Relaxed structures: P4/mmm BaNb4O6(001) on F-43m ZnSe(110)

4 cells of BaNb4O6(001) on 3 of ZnSe(110), with [110] along [001]; the film is strained by +1.3% and −4.5% in the plane and +1.4% along its normal. The learned potential PET-MAD placed the film on the substrate, for up to three pairs of terminations. DFT then relaxed up to 6 Å on each side of the interface, with the rest of the substrate held and the rest of the film rigid, and the same atoms of each slab alone.

The interface (8 Ba, 32 Nb, 48 O, 30 Se and 30 Zn atoms), relaxed in r2SCAN+rVV10:
148
Lattice="0 5.6447 0 -11.9743 0 0 0 0 50.4" pbc="T T F"
Se -7.986 4.357 7.272
Se -3.995 4.357 7.272
Se -0.003 4.357 7.272
Zn -9.983 3.236 7.905
Zn -5.992 3.236 7.905
Zn -2 3.236 7.905
Zn -7.982 5.633 9.341
Zn -3.991 5.633 9.341
Zn 0.001 5.633 9.341
Se -9.979 1.408 9.442
Se -5.988 1.408 9.442
Se -1.996 1.408 9.442
Zn -9.977 2.833 11.441
Zn -5.986 2.833 11.441
Zn -1.994 2.833 11.441
Se -7.982 4.252 11.397
Se -3.991 4.252 11.397
Se 0 4.252 11.397
Zn -7.983 0 13.411
Zn -3.991 0 13.411
Zn 0 0 13.411
Se -9.979 1.411 13.411
Se -5.987 1.411 13.411
Se -1.996 1.411 13.411
Zn -9.979 2.822 15.406
Zn -5.987 2.822 15.406
Zn -1.996 2.822 15.406
Se -7.983 4.234 15.406
Se -3.991 4.234 15.406
Se 0 4.234 15.406
Zn -7.983 0 17.402
Zn -3.991 0 17.402
Zn 0 0 17.402
Se -9.979 1.411 17.402
Se -5.987 1.411 17.402
Se -1.996 1.411 17.402
Zn -9.979 2.822 19.398
Zn -5.987 2.822 19.398
Zn -1.996 2.822 19.398
Se -7.983 4.234 19.398
Se -3.991 4.234 19.398
Se 0 4.234 19.398
Zn -3.994 0.027 21.343
Zn -7.982 0.002 21.374
Zn 0 0.008 21.366
Se -9.977 1.427 21.424
Se -5.993 1.435 21.428
Se -1.993 1.435 21.422
Se -3.997 4.236 23.347
Zn -9.977 2.815 23.448
Se -7.979 4.228 23.4
Se -0.001 4.231 23.387
Zn -5.988 2.812 23.468
Zn -2 2.823 23.455
Zn -3.998 0.416 24.852
Zn -7.972 0.324 25.037
Zn -0.011 0.353 24.989
Se -9.973 1.539 25.547
Se -2.01 1.544 25.546
Se -5.984 1.541 25.574
O -7.267 0.182 28.632
Ba -4.253 0.236 28.63
O -1.227 0.183 28.648
Ba -7.258 3.024 28.599
Ba -1.26 3.033 28.622
O -4.232 3.061 28.645
Ba -10.244 0.21 28.676
O -10.239 3.075 28.671
O -11.735 1.627 30.608
O -8.74 1.625 30.604
O -5.749 1.627 30.591
O -2.753 1.623 30.598
O -11.735 4.445 30.621
O -8.74 4.446 30.616
O -5.748 4.447 30.6
O -2.753 4.45 30.607
Nb -7.245 0.208 30.656
Nb -1.254 0.21 30.663
Nb -10.237 3.039 30.667
Nb -4.249 3.042 30.653
O -10.237 0.214 32.731
O -4.251 0.214 32.727
Nb -11.738 1.622 32.743
Nb -8.74 1.625 32.741
Nb -5.749 1.623 32.734
Nb -2.756 1.626 32.737
O -7.243 3.035 32.729
O -1.258 3.036 32.731
Nb -11.738 4.45 32.746
Nb -8.74 4.447 32.744
Nb -5.75 4.45 32.737
Nb -2.755 4.447 32.74
Nb -7.244 0.214 34.781
Nb -1.257 0.214 34.781
Nb -10.237 3.037 34.781
Nb -4.25 3.037 34.781
O -11.732 1.625 34.856
O -8.742 1.623 34.857
O -5.745 1.625 34.856
O -2.755 1.623 34.857
O -11.736 4.446 34.857
O -8.739 4.447 34.856
O -5.749 4.446 34.857
O -2.752 4.447 34.856
Ba -10.235 0.214 36.886
O -7.244 0.214 36.886
Ba -4.248 0.214 36.886
O -1.257 0.214 36.886
O -10.238 3.036 36.886
Ba -7.242 3.036 36.886
O -4.25 3.036 36.886
Ba -1.254 3.036 36.886
O -11.731 1.623 38.902
O -8.742 1.623 38.901
O -5.744 1.623 38.902
O -2.755 1.623 38.901
O -11.735 4.446 38.901
O -8.738 4.446 38.902
O -5.748 4.446 38.901
O -2.751 4.446 38.902
Nb -7.242 0.213 38.958
Nb -1.255 0.213 38.958
Nb -10.236 3.036 38.958
Nb -4.248 3.036 38.958
O -10.235 0.212 40.941
O -4.248 0.212 40.941
O -7.241 3.035 40.941
O -1.254 3.035 40.941
Nb -11.735 1.622 41.066
Nb -8.731 1.619 41.065
Nb -5.747 1.622 41.066
Nb -2.744 1.619 41.065
Nb -11.725 4.441 41.065
Nb -8.741 4.444 41.066
Nb -5.738 4.441 41.065
Nb -2.754 4.444 41.066
Nb -7.239 0.219 43.023
Nb -1.252 0.219 43.023
Nb -10.232 3.041 43.023
Nb -4.245 3.041 43.023
O -11.732 1.625 43.138
O -8.737 1.625 43.137
O -5.745 1.625 43.138
O -2.75 1.625 43.137
O -11.731 4.447 43.137
O -8.739 4.448 43.138
O -5.744 4.447 43.137
O -2.752 4.448 43.138

The strained slab of P4/mmm BaNb4O6(001) alone (8 Ba, 32 Nb and 48 O atoms), relaxed in r2SCAN+rVV10:
88
Lattice="0 5.6447 0 -11.9743 0 0 0 0 28" pbc="T T F"
O -7.239 0.209 6.739
O -1.252 0.209 6.739
O -10.238 3.032 6.739
O -4.25 3.032 6.74
Ba -10.242 0.211 6.843
Ba -4.255 0.211 6.844
Ba -7.246 3.034 6.843
Ba -1.259 3.034 6.843
O -11.735 1.622 8.732
O -8.741 1.621 8.732
O -5.748 1.622 8.732
O -2.754 1.621 8.732
O -11.734 4.444 8.733
O -8.741 4.444 8.732
O -5.747 4.443 8.732
O -2.754 4.444 8.731
Nb -7.244 0.211 8.807
Nb -1.257 0.211 8.807
Nb -10.238 3.033 8.807
Nb -4.25 3.033 8.807
O -10.238 0.21 10.859
O -4.251 0.21 10.859
Nb -11.736 1.62 10.871
Nb -8.741 1.622 10.87
Nb -5.749 1.62 10.871
Nb -2.753 1.621 10.87
O -7.244 3.033 10.859
O -1.257 3.033 10.859
Nb -11.735 4.445 10.871
Nb -8.741 4.444 10.87
Nb -5.748 4.445 10.871
Nb -2.754 4.444 10.87
Nb -7.244 0.211 12.91
Nb -1.257 0.211 12.91
Nb -10.238 3.033 12.91
Nb -4.25 3.033 12.91
O -11.733 1.621 12.985
O -8.742 1.62 12.985
O -5.745 1.621 12.985
O -2.755 1.62 12.985
O -11.736 4.442 12.985
O -8.739 4.444 12.985
O -5.749 4.442 12.985
O -2.752 4.444 12.985
Ba -10.235 0.21 15.015
O -7.244 0.21 15.014
Ba -4.248 0.21 15.015
O -1.257 0.21 15.014
O -10.238 3.033 15.014
Ba -7.242 3.033 15.015
O -4.251 3.033 15.014
Ba -1.255 3.033 15.015
O -11.731 1.62 17.031
O -8.742 1.62 17.03
O -5.744 1.62 17.031
O -2.755 1.62 17.03
O -11.735 4.442 17.03
O -8.738 4.442 17.031
O -5.748 4.442 17.03
O -2.751 4.442 17.031
Nb -7.242 0.21 17.087
Nb -1.255 0.21 17.087
Nb -10.236 3.032 17.087
Nb -4.249 3.032 17.087
O -10.235 0.209 19.07
O -4.248 0.209 19.07
O -7.241 3.031 19.07
O -1.254 3.031 19.07
Nb -11.735 1.619 19.195
Nb -8.732 1.615 19.194
Nb -5.748 1.619 19.195
Nb -2.744 1.615 19.194
Nb -11.725 4.438 19.194
Nb -8.741 4.441 19.195
Nb -5.738 4.438 19.194
Nb -2.754 4.441 19.195
Nb -7.239 0.215 21.151
Nb -1.252 0.215 21.151
Nb -10.233 3.038 21.151
Nb -4.245 3.038 21.151
O -11.733 1.622 21.266
O -8.737 1.621 21.266
O -5.746 1.622 21.266
O -2.75 1.621 21.266
O -11.731 4.444 21.266
O -8.739 4.444 21.266
O -5.744 4.444 21.266
O -2.752 4.444 21.266

The strained slab of P4/mmm BaNb4O6(001) alone (8 Ba, 32 Nb and 48 O atoms), relaxed in r2SCAN+rVV10:
88
Lattice="0 5.6447 0 -11.9743 0 0 0 0 28" pbc="T T F"
O -9.49 0.433 6.757
O -6.497 0.433 6.757
O -3.503 0.433 6.757
O -0.51 0.434 6.757
O -9.49 3.255 6.757
O -6.497 3.255 6.757
O -3.503 3.256 6.757
O -0.51 3.254 6.757
Nb -10.986 1.845 6.859
Nb -4.999 1.845 6.859
Nb -7.993 4.668 6.859
Nb -2.005 4.668 6.858
Nb -9.491 0.434 8.825
Nb -6.497 0.433 8.825
Nb -3.504 0.435 8.825
Nb -0.51 0.433 8.825
Nb -9.491 3.255 8.825
Nb -6.496 3.256 8.825
Nb -3.504 3.255 8.825
Nb -0.51 3.257 8.825
O -7.994 1.845 8.893
O -2.007 1.845 8.892
O -10.987 4.667 8.892
O -5 4.667 8.892
Nb -10.987 1.845 10.9
Nb -5 1.845 10.9
Nb -7.994 4.667 10.901
Nb -2.006 4.667 10.901
O -9.49 0.434 10.975
O -6.497 0.433 10.975
O -3.503 0.434 10.974
O -0.51 0.434 10.975
O -9.491 3.256 10.975
O -6.497 3.256 10.975
O -3.503 3.256 10.974
O -0.509 3.256 10.975
O -10.989 1.845 12.986
Ba -7.993 1.845 12.986
O -5.002 1.845 12.986
Ba -2.006 1.845 12.986
Ba -10.986 4.667 12.986
O -7.995 4.667 12.986
Ba -4.999 4.667 12.986
O -2.008 4.667 12.986
O -9.491 0.434 15.015
O -6.498 0.434 15.017
O -3.504 0.434 15.015
O -0.51 0.434 15.017
O -9.491 3.256 15.017
O -6.498 3.256 15.015
O -3.504 3.256 15.017
O -0.511 3.256 15.015
Nb -10.988 1.844 15.092
Nb -5.001 1.844 15.092
Nb -7.994 4.666 15.092
Nb -2.007 4.666 15.092
Nb -9.488 0.43 17.134
Nb -6.493 0.438 17.134
Nb -3.501 0.43 17.134
Nb -0.506 0.438 17.134
Nb -9.487 3.26 17.134
Nb -6.494 3.252 17.134
Nb -3.499 3.26 17.134
Nb -0.507 3.252 17.134
O -7.996 1.843 17.163
O -2.009 1.843 17.163
O -10.99 4.666 17.163
O -5.003 4.666 17.163
Nb -10.989 1.847 19.199
Nb -5.002 1.847 19.199
Nb -7.996 4.669 19.199
Nb -2.009 4.669 19.199
O -9.492 0.435 19.277
O -6.5 0.434 19.277
O -3.504 0.435 19.277
O -0.513 0.434 19.277
O -9.494 3.257 19.277
O -6.498 3.257 19.277
O -3.507 3.257 19.277
O -0.511 3.257 19.277
Ba -7.988 1.849 21.18
Ba -2.001 1.849 21.18
Ba -10.982 4.671 21.18
Ba -4.995 4.671 21.18
O -11.002 1.842 21.266
O -5.015 1.842 21.266
O -8.008 4.664 21.266
O -2.021 4.664 21.266
